Relaxed structures from a DFT study of the intrinsic stacking fault on (111) in a random zinc-blende In0.75Al0.25P alloy

They can include metastable forms and reference structures, such as a clean host or a free molecule. Learned potentials proposed many of the starting structures, and made any amorphous part.

The alloy (18 Al, 54 In and 72 P atoms), relaxed in r2SCAN:
144
Lattice="12.2881 -7.0946 0 0 14.1891 0 2.048 1.1824 20.0847" pbc="T T T"
Al 10.239 -5.832 0.413
Al 8.249 -2.394 0.441
Al 12.292 -2.361 0.383
In 6.177 1.142 0.443
In 10.285 1.107 0.367
In 1.981 1.235 0.418
In 4.027 4.727 0.403
In 8.228 4.768 0.407
In 12.304 4.765 0.43
In 2.032 8.225 0.401
In 4.079 11.792 0.442
In 6.187 8.316 0.46
P 8.199 -2.36 2.818
P 12.453 -2.301 2.798
P 10.229 8.303 2.78
P 10.293 1.214 2.906
P 3.978 4.766 2.948
P 8.176 4.778 2.938
P 2.045 1.038 2.97
P 6.137 1.179 2.98
P 12.396 4.79 2.982
P 2.16 8.185 2.975
P 6.024 8.346 3.004
P 3.949 11.719 3.004
In 12.288 -4.719 3.717
In 6.093 -1.246 3.75
In 10.307 -1.197 3.691
Al 4.051 9.438 3.745
In 4.045 2.371 3.802
In 8.217 2.395 3.803
In 12.382 2.367 3.772
Al 2.073 5.912 3.752
In 6.079 5.924 3.83
In 10.259 5.962 3.789
In 8.19 9.459 3.769
Al 2.055 12.974 3.777
P 4.13 9.432 6.119
P 10.287 -1.169 6.244
P 2.157 5.821 6.171
P 2.036 13.013 6.172
P 12.13 -4.812 6.275
P 6.159 -1.177 6.297
P 12.327 2.38 6.307
P 4.046 2.483 6.348
P 8.299 9.369 6.335
P 8.216 2.544 6.356
P 6.13 5.781 6.395
P 10.099 6 6.354
In 8.243 -2.391 7.121
In 12.332 -2.411 7.116
In 1.984 1.189 7.123
In 6.145 1.249 7.107
In 10.247 1.214 7.135
Al 4.095 4.732 7.092
In 12.231 4.785 7.123
In 2.111 8.23 7.091
In 6.142 8.241 7.125
In 4.075 11.779 7.105
Al 8.178 4.796 7.152
Al 10.228 8.246 7.16
P 4.085 4.738 9.487
P 6.133 1.184 9.642
P 8.272 4.86 9.553
P 10.338 8.223 9.579
P 2.16 8.324 9.649
P 12.332 -2.511 9.673
P 8.238 -2.359 9.66
P 1.926 1.175 9.684
P 10.28 1.187 9.677
P 12.16 4.78 9.678
P 6.029 8.382 9.682
P 4.05 11.67 9.671
Al 12.268 -4.778 10.43
In 4.04 2.374 10.439
In 8.2 2.445 10.448
In 6.114 5.954 10.437
Al 10.229 5.957 10.392
In 6.114 -1.225 10.453
In 10.318 -1.198 10.524
In 12.348 2.385 10.53
In 2.068 5.918 10.497
Al 4.069 9.437 10.525
In 8.228 9.428 10.451
In 2.01 12.95 10.521
P 12.302 -4.739 12.816
P 10.2 5.904 12.776
P 3.986 9.371 12.947
P 6.158 -1.192 12.981
P 4.054 2.335 12.984
P 8.162 2.431 12.986
P 5.968 6.002 12.999
P 8.198 9.496 12.99
P 10.429 -1.068 13.067
P 12.427 2.308 13.097
P 2.051 6.037 13.051
P 2.042 12.786 13.064
In 12.272 7.059 13.719
In 10.297 -3.508 13.806
In 8.236 0.025 13.796
In 10.294 3.55 13.778
In 2.021 3.599 13.808
Al 4.024 7.123 13.823
In 8.162 7.084 13.765
In 6.066 10.609 13.816
In 4.061 -0.064 13.86
Al 12.384 0.048 13.863
In 6.069 3.603 13.859
Al 2.096 10.532 13.866
P 3.983 7.025 16.241
P 10.286 -3.496 16.345
P 8.185 0.039 16.325
P 12.433 0.075 16.256
P 10.24 3.567 16.32
P 8.179 7.114 16.304
P 12.284 7.089 16.261
P 2.195 10.514 16.284
P 4.061 -0.167 16.407
P 2.131 3.597 16.359
P 5.976 3.619 16.407
P 6.035 10.695 16.37
In 10.301 1.166 17.149
In 12.384 4.689 17.102
Al 4.031 4.783 17.142
Al 2.102 8.24 17.104
In 6.06 8.261 17.108
In 8.173 -2.347 17.188
In 12.352 -2.294 17.244
In 2.042 1.187 17.171
In 6.084 1.181 17.182
In 8.145 4.732 17.17
In 10.252 8.3 17.179
Al 4.066 11.757 17.154
P 2.072 8.122 19.52
P 4.078 11.792 19.542
P 12.32 4.697 19.645
P 3.957 4.805 19.551
P 6.19 8.29 19.639
P 14.192 -5.825 19.71
P 8.318 -2.28 19.738
P 10.263 1.021 19.701
P 6.105 1.191 19.712
P 8.19 4.73 19.701
P 10.366 8.378 19.72
P 12.314 -2.331 19.825

The alloy (18 Al, 54 In and 72 P atoms), relaxed in r2SCAN:
144
Lattice="12.2881 -7.0946 0 0 14.1891 0 -2.048 1.1824 20.0847" pbc="T T T"
Al 10.238 -5.825 0.437
Al 8.253 -2.387 0.435
In 6.166 1.139 0.422
In 10.286 1.096 0.359
In 1.978 1.236 0.433
Al 0.001 4.741 0.371
In 4.015 4.727 0.409
In 8.218 4.768 0.429
In 2.04 8.22 0.418
In 6.173 8.322 0.424
In 0.02 11.856 0.407
In 4.079 11.777 0.467
P 10.233 -5.871 2.813
P 8.212 -2.353 2.812
P 0.164 4.811 2.777
P 10.3 1.187 2.896
P 2.05 1.047 2.989
P 6.126 1.175 2.954
P 3.961 4.775 2.956
P 8.164 4.777 2.967
P 2.176 8.179 3.001
P 5.998 8.356 2.956
P 3.959 11.701 3.038
P 0.13 11.877 2.952
In 6.107 -1.241 3.74
In 10.317 -1.213 3.729
In 0.014 2.416 3.724
In 0.095 9.456 3.737
In 8.145 9.46 3.736
In 4.062 2.385 3.811
In 8.218 2.363 3.763
Al 2.052 5.907 3.78
In 10.286 5.945 3.754
In 6.054 5.96 3.812
Al 4.064 9.421 3.814
Al 2.063 12.974 3.775
P 2.064 -1.158 6.165
P 2.034 5.779 6.217
P 4.194 9.361 6.224
P 10.365 -1.279 6.298
P 6.194 -1.172 6.281
P 8.236 2.377 6.302
P -0.051 2.501 6.287
P 10.236 5.931 6.305
P 0.048 9.441 6.261
P 8.05 9.362 6.289
P 4.115 2.542 6.358
P 5.995 5.984 6.372
In 8.231 -2.431 7.144
In 10.294 1.144 7.139
In 2.034 1.244 7.066
In 6.151 1.22 7.141
Al 0.044 4.733 7.082
Al 4.051 4.802 7.116
In 2.081 8.204 7.109
Al 6.116 8.248 7.129
In 0.025 11.812 7.138
In 4.119 11.789 7.067
In 10.198 -5.875 7.159
In 8.124 4.772 7.15
P 0.018 4.734 9.48
P 4.159 4.864 9.525
P 4.126 -2.368 9.618
P 2.029 1.173 9.608
P 6.234 8.228 9.557
P 8.23 -2.513 9.695
P 6.179 1.191 9.682
P 10.344 1.236 9.687
P 8.056 4.778 9.7
P 10.124 8.287 9.712
P 1.946 8.361 9.67
P -0.03 11.681 9.696
In -0.039 2.376 10.448
In 4.088 2.448 10.424
Al 6.117 5.962 10.377
In 4.13 9.428 10.444
Al 8.161 9.41 10.439
In 6.202 -1.202 10.51
In 10.272 -1.186 10.488
In 2.027 5.949 10.461
In 10.203 5.861 10.519
Al -0.013 9.435 10.52
In 2.031 12.969 10.465
In 8.241 2.385 10.557
P 6.095 5.908 12.765
P 8.197 9.444 12.823
P -0.105 9.369 12.945
P 2.066 -1.185 12.988
P 10.244 -1.063 13.046
P -0.036 2.334 12.991
P 4.06 2.436 12.968
P 1.875 6.002 13.015
P 4.102 9.502 12.984
P 6.325 -1.069 13.057
P 8.324 2.308 13.116
P 10.232 5.69 13.064
In 8.17 7.053 13.722
In 6.198 -3.506 13.81
In 10.211 -3.5 13.804
In 4.143 0.035 13.795
In 6.187 3.555 13.774
Al -0.075 7.122 13.822
In 4.068 7.092 13.769
In 1.971 10.612 13.814
Al 8.286 0.042 13.857
Al 10.29 3.438 13.866
In 1.977 3.601 13.871
In -0.038 14.123 13.862
P -0.113 7.021 16.237
P 6.191 -3.496 16.349
P 4.09 0.046 16.323
P 8.341 0.071 16.252
P 10.389 3.421 16.285
P 6.141 3.571 16.317
P 4.089 7.12 16.308
P 8.19 7.086 16.265
P 10.326 -3.5 16.356
P 1.884 3.615 16.417
P 1.945 10.696 16.367
P -0.037 14.019 16.411
Al 10.298 1.146 17.099
In 6.209 1.168 17.14
In 8.285 4.686 17.107
Al -0.063 4.78 17.142
In 1.961 8.259 17.097
In 10.234 -5.906 17.177
In 4.079 -2.338 17.183
In 8.259 -2.297 17.243
In 1.984 1.174 17.189
In 4.049 4.738 17.176
In 6.163 8.3 17.191
Al -0.024 11.752 17.155
P 10.271 1.032 19.514
P -0.144 4.801 19.549
P -0.012 11.782 19.544
P 2.084 8.283 19.625
P 10.091 -5.821 19.718
P 4.222 -2.269 19.733
P 6.163 1.024 19.69
P 1.995 1.176 19.721
P 4.086 4.734 19.707
P 8.213 4.695 19.653
P 6.271 8.379 19.735
P 8.217 -2.33 19.824

The alloy (18 Al, 54 In and 72 P atoms), relaxed in r2SCAN:
144
Lattice="12.2881 -7.0946 0 0 14.1891 0 0 -2.3649 20.0857" pbc="T T T"
Al 10.245 -5.833 0.438
Al 8.242 -2.383 0.432
Al 12.283 -2.363 0.371
In 6.173 1.142 0.408
In 10.281 1.109 0.374
In 1.985 1.236 0.4
In 4.028 4.712 0.427
In 8.227 4.757 0.393
In 2.03 8.233 0.394
In 0.025 11.856 0.428
In 4.082 -2.394 0.473
In 6.174 8.313 0.459
P 10.251 -5.882 2.815
P 8.19 -2.329 2.805
P 0.156 4.795 2.778
P 2.062 1.041 2.944
P 6.131 1.188 2.936
P 10.281 1.222 2.918
P 8.176 4.754 2.919
P 3.959 -2.453 3.046
P 3.982 4.746 2.981
P 2.159 8.206 2.966
P 6.008 8.35 3.004
P 0.127 11.876 2.98
In 8.179 -4.704 3.714
In 10.306 -1.193 3.69
In 0.047 2.386 3.731
Al 2.062 5.927 3.698
Al 2.05 -1.189 3.79
In 6.102 -1.201 3.777
In 4.058 2.337 3.839
In 8.188 2.38 3.816
In 6.099 5.923 3.815
In 10.262 5.928 3.758
Al 4.044 9.447 3.78
In 0.086 9.457 3.79
P 2.078 5.885 6.085
P 10.279 -1.18 6.244
P 2.003 -1.053 6.191
P 4.095 9.473 6.168
P 8.24 -4.703 6.259
P 6.163 -1.015 6.335
P 0.116 2.294 6.301
P 12.278 2.369 6.33
P 10.095 5.827 6.307
P 4.089 2.234 6.402
P 8.051 2.436 6.375
P 6.241 5.818 6.372
In 4.072 -2.304 7.049
In 10.272 -5.96 7.143
In 8.203 -2.321 7.133
Al 2.067 1.162 7.086
In 10.166 1.202 7.145
In 0.062 4.719 7.112
In 4.076 4.692 7.132
In 12.261 4.772 7.136
In 2.064 8.22 7.108
In 6.169 8.272 7.084
Al 6.128 1.234 7.152
Al 8.182 4.69 7.172
P 2.047 1.167 9.482
P 4.073 -2.371 9.595
P 6.222 1.304 9.552
P 8.291 4.67 9.59
P 6.178 8.289 9.632
P 10.273 -6.06 9.694
P 8.235 -2.355 9.675
P 10.106 1.219 9.696
P 12.178 4.737 9.695
P 0.111 4.79 9.665
P 3.973 4.825 9.688
P 2.021 8.116 9.673
In 6.139 -1.114 10.43
In 4.066 2.395 10.438
Al 8.176 2.403 10.399
In 6.175 5.886 10.435
Al 10.22 5.862 10.442
In 8.255 -4.743 10.519
In 2.006 -1.182 10.458
In 12.256 2.307 10.497
In 0.026 2.366 10.48
Al 2.025 5.891 10.54
In 4.07 9.423 10.455
In 10.296 -1.167 10.557
P 8.147 2.355 12.781
P 10.253 5.897 12.826
P 2.011 -1.217 12.996
P 6.108 -1.123 12.973
P 12.281 2.14 13.048
P 0.006 2.487 13.041
P 3.921 2.454 13
P 1.94 5.823 12.957
P 6.149 5.955 12.978
P 4.11 9.453 12.982
P 8.377 -4.618 13.063
P 10.376 -1.244 13.115
In 10.224 3.505 13.721
In 12.262 -7.043 13.808
In 6.189 -3.523 13.797
In 8.237 0 13.773
In 6.112 3.545 13.764
Al 1.976 3.574 13.824
In 4.021 7.063 13.818
In 8.246 7.132 13.808
Al 10.338 -3.508 13.86
In 4.025 0.055 13.861
Al 0.049 6.987 13.868
In 2.008 10.571 13.859
P 1.936 3.48 16.242
P 6.141 -3.507 16.325
P 10.389 -3.477 16.253
P 8.191 0.025 16.315
P 10.235 3.543 16.263
P 6.135 3.578 16.304
P 0.151 6.971 16.286
P 8.235 7.148 16.348
P 0.085 0.052 16.361
P 3.929 0.071 16.406
P 3.99 7.148 16.373
P 2.01 10.476 16.405
In 8.259 -2.377 17.138
In 10.338 1.141 17.1
Al 1.985 1.239 17.142
Al 0.054 4.695 17.104
In 4.012 4.711 17.114
In 10.302 -5.844 17.247
In 4.036 -2.371 17.174
In 6.094 1.193 17.16
In 12.28 4.736 17.174
In 8.208 4.758 17.192
Al 2.023 8.213 17.155
In 6.123 8.299 17.194
P 1.909 1.261 19.549
P 0.019 4.577 19.521
P 2.041 8.25 19.544
P 10.278 1.148 19.642
P 4.134 4.728 19.648
P 6.263 -5.827 19.745
P 8.218 -2.521 19.686
P 4.053 -2.367 19.701
P 6.137 1.184 19.687
P 8.318 4.832 19.739
P 12.142 4.814 19.714
P 10.256 -5.883 19.829

The alloy (18 Al, 54 In and 72 P atoms), relaxed in r2SCAN:
144
Lattice="12.2881 -7.0946 0 0 14.1891 0 -2.048 1.1824 20.0862" pbc="T T T"
Al 10.251 -5.824 0.436
Al 8.247 -2.4 0.43
In 6.164 1.136 0.432
In 10.275 1.102 0.364
In 1.992 1.237 0.432
Al 0.002 4.74 0.36
In 4.026 4.724 0.43
In 8.232 4.763 0.399
In 2.032 8.222 0.403
In 4.074 11.777 0.442
In 0.015 11.861 0.425
In 6.175 8.317 0.458
P 10.26 -5.865 2.812
P 8.194 -2.373 2.804
P 0.158 4.813 2.765
P 10.268 1.205 2.904
P 8.184 4.766 2.927
P 2.073 1.049 2.987
P 6.114 1.167 2.966
P 3.98 4.775 2.981
P 2.151 8.188 2.982
P 6 8.349 3.001
P 3.944 11.704 3.006
P 0.109 11.89 2.976
In 6.087 -1.258 3.725
In 10.296 -1.21 3.68
In 0.048 2.419 3.721
Al 2.051 5.915 3.744
In 8.172 9.444 3.743
In 0.073 9.461 3.734
In 8.184 2.38 3.786
In 6.104 5.933 3.816
In 10.258 5.96 3.774
Al 4.035 9.435 3.783
Al 2.061 12.976 3.768
In 4.067 2.384 3.852
P 2.051 -1.175 6.15
P 10.227 -1.213 6.228
P 2.045 5.796 6.15
P 4.074 9.409 6.169
P 6.134 -1.225 6.26
P 0.13 2.469 6.279
P 8.053 2.451 6.332
P 10.13 6.008 6.33
P 8.217 9.296 6.294
P -0.047 9.458 6.252
P 4.123 2.533 6.411
P 6.271 5.852 6.368
In 10.243 -3.586 7.145
In 0.004 0.043 7.063
In 4.093 0.049 7.093
In 8.178 0.025 7.077
Al 2.076 3.593 7.076
In 10.195 3.579 7.138
In 4.109 7.019 7.076
In 0.017 7.066 7.092
In 2.029 10.631 7.1
In 6.157 10.566 7.111
Al 6.145 3.608 7.166
Al 8.172 7.076 7.165
P 2.001 3.595 9.471
P 4.106 -0.011 9.64
P 8.202 0.037 9.611
P 6.201 3.687 9.567
P 4.186 7.016 9.64
P 8.103 7.145 9.589
P -0.003 7.206 9.647
P -0.024 14.174 9.607
P 10.108 -3.59 9.694
P 10.368 3.483 9.678
P 1.952 10.534 9.667
P 6.234 10.57 9.67
In -0.023 2.369 10.443
In 4.096 2.441 10.391
Al 6.168 5.938 10.383
Al 8.172 9.414 10.436
In 6.194 -1.199 10.497
In 10.239 -1.157 10.515
In 8.228 2.401 10.519
In 2.035 5.939 10.485
In 10.194 5.889 10.476
Al -0.008 9.429 10.507
In 4.107 9.421 10.474
In 2.027 12.961 10.463
P 8.223 -4.745 12.83
P 6.129 5.897 12.779
P 4.068 2.427 12.948
P -0.107 9.367 12.939
P -0.018 2.33 12.99
P 10.229 5.703 13.033
P 1.885 6.005 13.038
P 4.094 9.502 13.013
P 2.064 12.991 12.993
P 6.326 -1.071 13.05
P 10.239 -1.052 13.072
P 8.314 2.309 13.089
In 8.185 7.06 13.742
In 6.208 -3.51 13.801
In 10.231 -3.497 13.809
In 4.141 0.028 13.79
Al 10.282 3.444 13.835
In 6.187 3.547 13.781
Al -0.071 7.126 13.832
In 4.09 7.084 13.773
In 1.96 10.606 13.834
Al 8.277 0.05 13.857
In 1.994 3.597 13.868
In -0.038 14.12 13.856
P -0.111 7.028 16.247
P 6.194 -3.493 16.342
P 4.089 0.042 16.319
P 8.333 0.078 16.251
P 10.384 3.423 16.26
P 6.139 3.567 16.323
P 4.096 7.119 16.315
P 8.192 7.092 16.28
P 10.333 -3.496 16.362
P 1.887 3.615 16.413
P 1.936 10.693 16.382
P -0.04 14.019 16.404
In 6.203 1.166 17.15
Al 10.292 1.153 17.094
In 8.29 4.684 17.097
Al -0.057 4.784 17.146
In 1.967 8.256 17.112
In 10.24 -5.903 17.184
In 4.079 -2.344 17.18
In 8.26 -2.293 17.237
In 1.985 1.173 17.179
In 4.049 4.736 17.18
In 6.163 8.309 17.2
Al -0.037 11.754 17.151
P 10.26 1.035 19.51
P -0.025 11.785 19.539
P 8.226 4.692 19.64
P -0.132 4.804 19.556
P 2.09 8.28 19.644
P 10.104 -5.819 19.724
P 4.219 -2.283 19.73
P 6.159 1.017 19.699
P 2.002 1.176 19.708
P 4.09 4.729 19.71
P 6.275 8.385 19.745
P 8.218 -2.332 19.818

The alloy (18 Al, 54 In and 72 P atoms), relaxed in r2SCAN:
144
Lattice="12.2881 -7.0946 0 0 14.1891 0 0 -2.3649 20.0854" pbc="T T T"
Al 10.251 -5.823 0.437
Al 8.243 -2.399 0.435
Al 12.285 -2.356 0.358
In 6.164 1.138 0.429
In 10.278 1.108 0.357
In 1.994 1.241 0.418
In 4.031 4.727 0.423
In 8.228 4.765 0.405
In 2.022 8.226 0.411
In 0.021 11.855 0.424
In 4.077 -2.406 0.452
In 6.176 8.311 0.461
P 10.265 -5.865 2.813
P 8.191 -2.376 2.81
P 0.151 4.806 2.762
P 10.275 1.208 2.896
P 8.182 4.766 2.936
P 3.953 -2.483 3.019
P 2.079 1.047 2.969
P 6.116 1.169 2.963
P 3.989 4.774 2.972
P 2.14 8.19 2.99
P 6.004 8.336 3.005
P 0.12 11.873 2.975
In 8.174 -4.75 3.747
In 6.096 -1.248 3.744
In 10.291 -1.202 3.674
In 0.062 2.41 3.722
Al 2.052 5.908 3.719
Al 2.061 -1.208 3.76
In 4.065 2.386 3.844
In 8.191 2.373 3.78
In 6.102 5.927 3.846
In 10.274 5.953 3.751
Al 4.038 9.426 3.773
In 0.062 9.455 3.783
P 2.036 -1.152 6.138
P 2.048 5.779 6.112
P 10.22 -1.192 6.219
P 4.077 9.393 6.153
P 8.222 -4.894 6.299
P 6.143 -1.205 6.286
P 8.059 2.441 6.321
P 12.222 2.356 6.315
P 0.155 2.458 6.284
P 10.151 6.001 6.297
P 4.115 2.537 6.401
P 6.262 5.846 6.412
In 12.282 -7.05 7.106
In 6.149 -3.621 7.087
In 10.267 -3.573 7.09
In 8.191 0.036 7.14
In 4.077 0.06 7.087
Al 2.084 3.606 7.093
In 0.04 7.024 7.093
In 4.073 7.007 7.086
Al 8.205 7.06 7.14
In 2.045 10.651 7.051
Al 6.147 3.572 7.161
In 10.163 3.601 7.179
P 2.034 3.687 9.505
P 8.295 7.035 9.544
P 6.151 -3.569 9.636
P 10.241 -3.504 9.619
P 4.045 0.027 9.631
P 6.249 3.469 9.555
P 0.132 7.018 9.647
P 2.02 10.634 9.597
P 12.167 -7.129 9.666
P 8.251 0.138 9.697
P 10.149 3.605 9.745
P 3.98 6.982 9.655
In 4.07 2.44 10.436
Al 8.194 2.403 10.437
In 6.171 5.88 10.405
Al 10.215 5.908 10.433
In 8.238 -4.764 10.48
In 1.993 -1.192 10.491
In 10.298 -1.151 10.546
In 6.153 -1.138 10.457
In 12.262 2.322 10.485
In 0.019 2.405 10.471
Al 2.033 5.869 10.487
In 4.066 9.41 10.452
P 8.154 2.356 12.822
P 10.263 5.921 12.826
P 1.938 5.814 12.922
P 8.374 -4.624 13.035
P 2.008 -1.226 13.027
P 6.116 -1.137 13
P 12.279 2.145 13.042
P 0.011 2.502 13.038
P 3.926 2.479 13.003
P 6.15 5.96 12.958
P 4.106 9.444 12.985
P 10.369 -1.24 13.109
In 10.233 3.525 13.726
In 12.268 -7.026 13.816
In 6.189 -3.542 13.803
Al 10.332 -3.507 13.845
In 8.238 -0.003 13.798
In 4.031 0.066 13.85
Al 1.977 3.583 13.826
In 6.117 3.559 13.777
Al 0.05 6.985 13.846
In 4.015 7.052 13.806
In 8.244 7.135 13.803
In 2.007 10.56 13.873
P 10.382 -3.477 16.242
P 1.935 3.48 16.241
P 6.14 -3.517 16.329
P 8.193 0.018 16.336
P 10.244 3.548 16.269
P 6.136 3.579 16.317
P 0.15 6.968 16.267
P 8.234 7.145 16.342
P 0.088 0.056 16.367
P 3.933 0.076 16.4
P 3.987 7.141 16.361
P 2.011 10.469 16.416
In 10.343 1.143 17.096
Al 1.99 1.24 17.145
Al 0.05 4.695 17.091
In 4.008 4.713 17.116
In 10.301 -5.842 17.239
In 4.038 -2.368 17.171
In 8.255 -2.387 17.15
In 6.096 1.192 17.172
In 8.213 4.758 17.196
Al 2.02 8.202 17.152
In 6.12 8.288 17.19
In 0 11.835 17.183
P 0.018 4.581 19.507
P 2.032 8.238 19.54
P 10.273 1.152 19.639
P 1.915 1.263 19.552
P 4.13 4.74 19.647
P 6.264 -5.834 19.738
P 8.209 -2.529 19.701
P 4.052 -2.368 19.701
P 6.138 1.184 19.702
P 8.324 4.837 19.743
P 12.151 4.821 19.724
P 10.26 -5.879 19.818

The alloy (18 Al, 54 In and 72 P atoms), relaxed in r2SCAN:
144
Lattice="12.2881 -7.0946 0 0 14.1891 0 2.048 1.1824 20.0857" pbc="T T T"
Al 10.245 -5.822 0.436
Al 8.242 -2.402 0.432
Al 12.287 -2.356 0.362
In 6.165 1.136 0.442
In 10.276 1.105 0.372
In 1.991 1.237 0.42
In 4.028 4.726 0.425
In 8.227 4.76 0.409
In 12.306 4.762 0.417
In 2.022 8.222 0.405
In 4.074 11.786 0.437
In 6.18 8.313 0.454
P 8.189 -2.377 2.808
P 12.447 -2.287 2.767
P 10.254 8.332 2.812
P 10.277 1.206 2.915
P 8.187 4.764 2.94
P 2.074 1.044 2.971
P 6.118 1.167 2.978
P 3.988 4.774 2.975
P 12.405 4.787 2.965
P 2.142 8.183 2.983
P 6.012 8.345 2.995
P 3.944 11.714 3.001
In 12.342 -4.686 3.712
In 6.089 -1.26 3.741
In 10.292 -1.214 3.675
Al 2.057 5.905 3.742
Al 4.037 9.434 3.737
In 4.058 2.383 3.841
In 8.192 2.375 3.804
In 12.363 2.372 3.767
In 6.104 5.935 3.827
In 10.276 5.963 3.751
In 8.172 9.449 3.772
Al 2.054 12.979 3.765
P 4.075 9.405 6.102
P 10.218 -1.219 6.22
P 2.055 5.776 6.15
P 2.025 13.021 6.15
P 12.428 -4.646 6.268
P 6.13 -1.233 6.282
P 12.246 2.38 6.295
P 10.157 6.019 6.297
P 8.213 9.307 6.335
P 8.058 2.445 6.353
P 4.1 2.526 6.396
P 6.259 5.857 6.386
In 10.279 -3.589 7.143
In 4.072 0.045 7.076
In 8.18 0.013 7.108
In 12.311 -0.044 7.052
Al 2.061 3.576 7.103
Al 6.119 3.593 7.137
In 4.093 7.05 7.066
Al 8.2 7.056 7.138
In 12.289 7.145 7.134
In 6.112 10.547 7.12
In 2.076 10.636 7.081
In 10.189 3.616 7.156
P 1.912 3.523 9.517
P 6.103 3.577 9.519
P 8.299 7.013 9.54
P 4.051 -0.021 9.617
P 12.299 0.033 9.59
P 4.071 7.214 9.626
P 2.186 10.581 9.637
P 10.339 -3.609 9.694
P 8.211 -0.013 9.653
P 10.295 3.693 9.708
P 12.21 7.15 9.71
P 6.032 10.514 9.682
Al 12.299 -4.741 10.423
In 6.119 -1.233 10.446
In 4.032 2.381 10.409
In 8.186 2.424 10.447
In 6.137 5.96 10.439
Al 10.25 5.96 10.427
In 10.299 -1.19 10.512
In 12.353 2.391 10.52
In 2.042 5.916 10.484
Al 4.073 9.425 10.513
In 8.206 9.402 10.451
In 2.01 12.962 10.512
P 12.341 -4.724 12.819
P 10.21 5.914 12.815
P 3.984 9.367 12.941
P 6.158 -1.196 12.982
P 4.06 2.337 12.964
P 8.158 2.422 12.991
P 2.049 6.036 13.046
P 5.984 6.017 13.004
P 8.195 9.499 12.995
P 10.424 -1.065 13.059
P 12.42 2.306 13.092
P 2.039 12.787 13.06
In 12.285 7.077 13.735
In 10.309 -3.51 13.788
In 4.061 -0.061 13.849
In 8.233 0.018 13.803
In 10.289 3.548 13.782
In 2.045 3.608 13.825
In 6.072 3.609 13.849
Al 4.025 7.124 13.816
In 8.17 7.095 13.793
In 6.061 10.606 13.82
Al 12.382 0.046 13.856
Al 2.092 10.532 13.855
P 12.433 0.076 16.25
P 3.984 7.026 16.236
P 10.29 -3.498 16.333
P 8.189 0.037 16.329
P 10.24 3.565 16.324
P 8.185 7.121 16.329
P 12.292 7.095 16.276
P 2.195 10.516 16.273
P 4.061 -0.165 16.399
P 2.143 3.6 16.372
P 5.979 3.621 16.398
P 6.035 10.693 16.371
In 12.386 4.687 17.099
Al 4.041 4.789 17.147
Al 2.101 8.243 17.096
In 6.055 8.26 17.115
Al 4.066 11.757 17.146
In 8.176 -2.351 17.181
In 12.352 -2.294 17.236
In 2.05 1.191 17.184
In 6.085 1.18 17.172
In 10.304 1.165 17.154
In 8.144 4.732 17.176
In 10.262 8.307 17.198
P 2.063 8.127 19.511
P 4.075 11.785 19.534
P 12.317 4.693 19.642
P 3.963 4.807 19.554
P 6.18 8.285 19.646
P 14.194 -5.82 19.724
P 8.312 -2.286 19.73
P 10.256 1.018 19.705
P 6.1 1.183 19.701
P 8.184 4.726 19.708
P 10.372 8.38 19.742
P 12.309 -2.332 19.817
